Relaxed point defects in GeS2 (I41/acd)

Each is one defect in a periodic cell, named by the atoms that it adds and removes. Nearby atoms may have rearranged, and its site needn't be the most stable one. Unless it was free, the lattice is the bulk crystal's, which may come from another functional.

Ga in place of one Ge atom (GaGe15S32, charge +1), relaxed in r2SCAN:
48
Lattice="-11.405 0 0 0 -11.405 0 -5.7025 -5.7025 9.3814" pbc="T T T"
S -6.129 -3.074 0.031
S -2.605 -10.952 0.088
S -0.362 -2.604 0.109
Ge -4.251 -6.678 1.197
Ge -7.105 -4.697 1.217
Ge -1.472 -1.05 1.286
Ga -10.007 -10.505 1.744
S -11.422 -5.691 2.053
S -5.704 -11.423 2.163
S -2.818 -7.962 2.32
S -2.953 -2.341 2.313
S -8.458 -9.118 2.42
S -8.517 -3.413 2.358
S -5.675 -5.699 2.613
S -11.564 -11.54 2.835
Ge -9.984 -4.692 3.445
Ge -4.268 -12.436 3.539
Ge -12.846 -6.667 3.482
Ge -7.067 -10.381 3.589
S -3.026 -11.011 4.722
S -6.004 -8.795 4.735
S -11.863 -8.283 4.679
S -8.835 -6.133 4.675
S -14.01 -5.24 4.721
S -10.943 -3.092 4.664
S -5.262 -14.04 4.757
S -8.243 -11.783 4.855
Ge -4.597 -10.003 5.942
Ge -10.428 -7.111 5.905
Ge -12.374 -4.255 5.888
Ge -6.619 -12.809 5.992
S -6.121 -5.96 6.534
S -11.391 -11.354 6.762
S -13.63 -14.178 6.965
S -9.126 -8.514 7.037
S -14.814 -8.482 7.099
S -7.904 -14.099 7.307
S -11.411 -5.679 7.317
S -5.581 -11.4 7.38
Ge -6.838 -15.88 8.015
Ge -4.952 -7.174 7.972
Ge -12.365 -12.792 8.163
Ge -10.4 -9.937 8.175
S -14.986 -5.496 8.924
S -16.217 -15.192 8.973
S -10.947 -13.99 9.38
S -13.982 -11.833 9.374
S -8.787 -10.94 9.352

Ga in place of one Ge atom (GaGe31S64, charge -1), relaxed in r2SCAN:
96
Lattice="5.7025 -5.7025 -9.3814 -5.7025 5.7025 -9.3814 11.405 11.405 0" pbc="T T T"
Ga 1.424 1.015 -17.536
Ge 10.007 10.451 -17.521
S 8.513 9.14 -16.469
S 2.889 2.323 -16.396
S 5.708 5.703 -16.143
S 11.361 11.415 -16.101
Ge 4.265 1.059 -15.286
Ge 7.144 10.413 -15.293
S 5.306 2.625 -14.058
S -0.414 3.097 -14.109
S 11.831 8.311 -14.101
S 6.144 8.811 -14.085
S 8.307 11.846 -14.058
S 3.129 -0.404 -14.046
S 2.612 5.283 -14.037
S 8.804 6.138 -14.048
Ge 4.714 -1.419 -12.853
Ge 0.996 4.275 -12.866
Ge 10.422 7.13 -12.862
Ge 4.722 9.985 -12.854
Ge 6.704 12.843 -12.857
Ge 6.708 1.432 -12.84
S -0.003 0.001 -12
S 5.714 5.708 -11.987
S 3.439 -2.876 -11.782
S 2.271 2.849 -11.727
S 7.998 2.849 -11.692
S 3.438 8.561 -11.719
S 9.144 8.55 -11.722
S 7.967 14.254 -11.725
S 0.004 5.694 -11.451
S 11.409 5.702 -11.452
S 5.707 11.408 -11.451
S 5.736 -0.006 -11.439
Ge 4.747 -4.241 -10.574
Ge 0.991 1.426 -10.592
Ge 6.703 4.271 -10.586
Ge 4.72 7.141 -10.588
Ge 10.421 9.98 -10.589
Ge 6.728 15.716 -10.552
S 6.126 -3.044 -9.389
S 8.797 -0.441 -9.392
S 2.609 0.438 -9.406
S -0.438 2.602 -9.367
S 10.966 2.599 -9.359
S 5.266 3.109 -9.355
S -3.076 5.256 -9.4
S 8.308 5.272 -9.392
S 14.521 6.141 -9.416
S 3.109 6.152 -9.396
S 6.148 8.315 -9.357
S 0.44 8.802 -9.357
S 11.85 8.806 -9.36
S 8.806 10.967 -9.4
S 2.605 11.845 -9.401
S 5.264 14.528 -9.359
Ge 1.44 -0.989 -8.169
Ge 9.978 0.983 -8.168
Ge 4.276 4.72 -8.162
Ge 7.137 6.702 -8.163
Ge 1.43 10.417 -8.171
Ge 9.977 12.4 -8.169
S 5.718 0.008 -7.304
S 0.016 5.738 -7.29
S 11.392 5.706 -7.298
S 5.703 11.409 -7.305
S 2.864 -2.269 -7.04
S 8.565 2.269 -7.028
S 2.855 3.449 -7.027
S 8.549 7.981 -7.022
S 2.856 9.14 -7.037
S 8.555 13.681 -7.036
S 0.007 0.005 -6.767
S 5.71 5.708 -6.759
Ge 4.287 -0.991 -5.904
Ge 7.134 0.997 -5.891
Ge 1.427 4.74 -5.894
Ge 9.976 6.695 -5.891
Ge 4.278 10.418 -5.901
Ge 7.134 12.403 -5.899
S 3.11 0.432 -4.669
S 6.137 2.606 -4.701
S 0.456 3.12 -4.707
S 8.801 5.263 -4.662
S 2.621 6.147 -4.652
S 10.959 8.306 -4.703
S 5.264 8.803 -4.707
S 8.304 10.972 -4.665
Ge 4.714 1.423 -3.468
Ge 6.696 9.976 -3.476
S 5.692 5.701 -2.609
S 11.398 11.395 -2.605
S 3.428 2.837 -2.331
S 7.972 8.549 -2.343
Ge 4.703 4.266 -1.202
Ge 6.691 7.129 -1.209
